Relaxed structures: I41/amd Sn(101) on F-43m BAs(110)

5 cells of Sn(101) on 6 of BAs(110), with [10-1] along [1-10]; the film is strained by +1.7% and −1.7% in the plane and +0.4% along its normal. The learned potential PET-MAD placed the film on the substrate, for up to three pairs of terminations. DFT then relaxed up to 6 Å on each side of the interface, with the rest of the substrate held and the rest of the film rigid, and the same atoms of each slab alone.

The interface (As84B84Sn50), relaxed in r2SCAN+rVV10:
218
Lattice="-6.7606 0 0 -3.3803 -14.3414 0 0 0 50.4" pbc="T T F"
As -6.764 -13.225 7.124
As -3.384 -13.225 7.124
As -6.764 -8.445 7.124
As -3.384 -8.445 7.124
As -6.764 -3.664 7.124
As -3.384 -3.664 7.124
B -8.454 -12.223 7.651
B -5.073 -12.223 7.651
B -8.454 -7.442 7.651
B -5.073 -7.442 7.651
B -5.073 -2.662 7.651
B -1.693 -2.662 7.651
B -6.762 -9.566 8.95
B -3.381 -9.566 8.95
B -6.762 -4.785 8.95
B -3.381 -4.785 8.95
B -3.381 -0.005 8.95
B -0.001 -0.005 8.95
As -8.451 -10.73 8.965
As -5.071 -10.73 8.965
As -5.071 -5.95 8.965
As -1.69 -5.95 8.965
As -5.071 -1.169 8.965
As -1.69 -1.169 8.965
As -6.758 -13.153 10.651
As -3.378 -13.153 10.651
B -8.448 -11.958 10.668
B -5.068 -11.958 10.668
As -6.758 -8.373 10.651
As -3.378 -8.373 10.651
B -8.448 -7.178 10.668
B -5.068 -7.178 10.668
As -6.758 -3.592 10.651
As -3.378 -3.592 10.651
B -5.068 -2.397 10.668
B -1.688 -2.397 10.668
As -8.451 -10.756 12.344
As -5.07 -10.756 12.344
B -6.761 -9.561 12.344
B -3.38 -9.561 12.344
As -5.07 -5.976 12.344
As -1.69 -5.976 12.344
B -6.761 -4.781 12.344
B -3.38 -4.781 12.344
As -5.07 -1.195 12.344
As -1.69 -1.195 12.344
B -3.38 0 12.344
B 0 0 12.344
As -6.761 -13.146 14.034
As -3.38 -13.146 14.034
B -8.451 -11.951 14.034
B -5.07 -11.951 14.034
As -6.761 -8.366 14.034
As -3.38 -8.366 14.034
B -5.07 -7.171 14.034
B -1.69 -7.171 14.034
As -6.761 -3.585 14.034
As -3.38 -3.585 14.034
B -5.07 -2.39 14.034
B -1.69 -2.39 14.034
As -8.451 -10.756 15.724
As -5.07 -10.756 15.724
B -6.761 -9.561 15.724
B -3.38 -9.561 15.724
As -5.07 -5.976 15.724
As -1.69 -5.976 15.724
B -6.761 -4.781 15.724
B -3.38 -4.781 15.724
As -5.07 -1.195 15.724
As -1.69 -1.195 15.724
B -3.38 0 15.724
B 0 0 15.724
As -6.761 -13.146 17.414
As -3.38 -13.146 17.414
B -8.451 -11.951 17.414
B -5.07 -11.951 17.414
As -6.761 -8.366 17.414
As -3.38 -8.366 17.414
B -5.07 -7.171 17.414
B -1.69 -7.171 17.414
As -6.761 -3.585 17.414
As -3.38 -3.585 17.414
B -5.07 -2.39 17.414
B -1.69 -2.39 17.414
As -8.451 -10.756 19.104
As -5.07 -10.756 19.104
B -6.761 -9.561 19.104
B -3.38 -9.561 19.104
As -5.07 -5.976 19.104
As -1.69 -5.976 19.104
B -6.761 -4.781 19.104
B -3.38 -4.781 19.104
As -5.07 -1.195 19.104
As -1.69 -1.195 19.104
B -3.38 0 19.104
B 0 0 19.104
As -6.761 -13.146 20.794
As -3.38 -13.146 20.794
B -8.451 -11.951 20.794
B -5.07 -11.951 20.794
As -6.761 -8.366 20.794
As -3.38 -8.366 20.794
B -5.07 -7.171 20.794
B -1.69 -7.171 20.794
As -6.761 -3.585 20.794
As -3.38 -3.585 20.794
B -5.07 -2.39 20.794
B -1.69 -2.39 20.794
As -8.451 -10.756 22.484
As -5.07 -10.756 22.484
B -6.761 -9.561 22.484
B -3.38 -9.561 22.484
As -5.07 -5.976 22.484
As -1.69 -5.976 22.484
B -6.761 -4.781 22.484
B -3.38 -4.781 22.484
As -5.07 -1.195 22.484
As -1.69 -1.195 22.484
B -3.38 0 22.484
B 0 0 22.484
As -6.761 -13.146 24.174
As -3.38 -13.146 24.174
B -8.451 -11.951 24.174
B -5.07 -11.951 24.174
As -6.761 -8.366 24.174
As -3.38 -8.366 24.174
B -5.07 -7.171 24.174
B -1.69 -7.171 24.174
As -6.761 -3.585 24.174
As -3.38 -3.585 24.174
B -5.07 -2.39 24.174
B -1.69 -2.39 24.174
B -3.378 -4.793 25.844
As -5.08 -1.189 25.85
As -1.692 -1.183 25.838
B -3.386 -0.012 25.833
As -8.456 -10.753 25.856
As -5.065 -10.757 25.865
B -6.751 -9.558 25.884
B -3.376 -9.558 25.881
As -5.062 -5.986 25.886
As -1.685 -5.985 25.867
B -6.762 -4.783 25.88
B -0.007 -0.004 25.863
As -6.788 -13.156 27.497
B -8.467 -11.988 27.495
B -5.086 -11.993 27.521
As -3.384 -3.556 27.483
B -5.084 -2.397 27.517
B -1.726 -2.352 27.512
As -3.413 -13.18 27.585
As -6.722 -8.362 27.604
As -3.338 -8.399 27.624
B -8.421 -7.203 27.558
B -5.016 -7.181 27.608
As -6.778 -3.544 27.559
B -6.899 -14.296 29.183
As -8.379 -10.863 29.204
As -5.046 -10.823 29.206
B -6.723 -9.637 29.222
As -4.988 -5.879 29.245
As -1.649 -5.91 29.155
B -6.702 -4.759 29.208
B -3.3 -4.691 29.162
As -5.131 -1.218 29.212
As -1.854 -1.186 29.242
B -3.329 -9.697 29.266
B -0.087 -0.097 29.258
Sn -7.516 -12.817 30.922
Sn -2.736 -3.205 30.883
Sn -6.701 -8.82 31.419
Sn -3.327 -9.082 31.528
Sn -6.826 -3.995 31.461
Sn -3.43 -13.838 31.581
Sn -1.678 -6.533 31.775
Sn -5.155 -11.564 31.885
Sn -4.888 -6.516 31.907
Sn -4.919 -1.786 32.002
Sn -2.182 -0.855 33.569
Sn -9.104 -12.39 34.24
Sn -6.004 -9.686 34.277
Sn -5.809 -3.743 34.367
Sn -3.009 -9.434 34.55
Sn -2.18 -6.43 34.639
Sn -6.05 -6.698 34.883
Sn -6.301 -12.654 35.002
Sn -2.917 -3.5 34.993
Sn -6.368 -0.871 35.115
Sn -3.996 -12.356 36.988
Sn -7.376 -9.488 36.988
Sn -3.996 -6.619 36.988
Sn -7.376 -3.751 36.988
Sn -3.996 -0.883 36.988
Sn -7.835 -12.356 37.806
Sn -4.455 -9.488 37.806
Sn -7.835 -6.619 37.806
Sn -4.455 -3.751 37.806
Sn -1.074 -0.883 37.806
Sn -5.539 -12.357 39.792
Sn -8.92 -9.489 39.792
Sn -5.539 -6.621 39.792
Sn -2.159 -3.752 39.792
Sn -5.539 -0.884 39.792
Sn -9.377 -12.355 40.633
Sn -5.997 -9.486 40.633
Sn -2.616 -6.618 40.633
Sn -5.997 -3.75 40.633
Sn -2.616 -0.882 40.633
Sn -6.956 -12.361 42.538
Sn -3.576 -9.493 42.538
Sn -6.956 -6.625 42.538
Sn -3.576 -3.756 42.538
Sn -6.956 -0.888 42.538
Sn -4.097 -12.359 43.311
Sn -7.477 -9.491 43.311
Sn -4.097 -6.622 43.311
Sn -7.477 -3.754 43.311
Sn -4.097 -0.886 43.311

The strained slab of I41/amd Sn(101) alone (Sn50), relaxed in r2SCAN+rVV10:
50
Lattice="-6.7606 0 0 -3.3803 -14.3414 0 0 0 25.6" pbc="T T F"
Sn -4.328 -9.474 6.724
Sn -7.71 -6.656 6.664
Sn -4.308 -3.83 6.798
Sn -7.544 -12.358 7.301
Sn -0.798 -0.943 7.305
Sn -4.641 -0.975 7.647
Sn -4.625 -12.293 7.652
Sn -8.281 -9.4 7.738
Sn -1.484 -3.887 7.733
Sn -4.923 -6.646 7.755
Sn -2.359 -6.663 9.433
Sn -5.764 -9.462 9.462
Sn -5.775 -3.872 9.515
Sn -9.301 -12.359 9.774
Sn -2.555 -0.953 9.771
Sn -6.256 -12.339 10.388
Sn -6.265 -0.983 10.381
Sn -2.886 -9.458 10.53
Sn -2.88 -3.867 10.519
Sn -6.285 -6.677 10.565
Sn -4.006 -12.406 12.5
Sn -7.386 -9.538 12.5
Sn -4.006 -6.67 12.5
Sn -7.386 -3.801 12.5
Sn -4.006 -0.933 12.5
Sn -7.845 -12.406 13.318
Sn -4.465 -9.538 13.318
Sn -7.845 -6.67 13.318
Sn -4.465 -3.801 13.318
Sn -1.085 -0.933 13.318
Sn -5.55 -12.408 15.305
Sn -8.93 -9.54 15.305
Sn -5.55 -6.671 15.305
Sn -2.17 -3.803 15.305
Sn -5.55 -0.935 15.305
Sn -9.387 -12.405 16.145
Sn -6.007 -9.537 16.145
Sn -2.627 -6.669 16.145
Sn -6.007 -3.8 16.145
Sn -2.627 -0.932 16.145
Sn -6.967 -12.412 18.05
Sn -3.586 -9.543 18.05
Sn -6.967 -6.675 18.05
Sn -3.586 -3.807 18.05
Sn -6.967 -0.939 18.05
Sn -4.107 -12.409 18.824
Sn -7.487 -9.541 18.824
Sn -4.107 -6.673 18.824
Sn -7.487 -3.805 18.824
Sn -4.107 -0.936 18.824
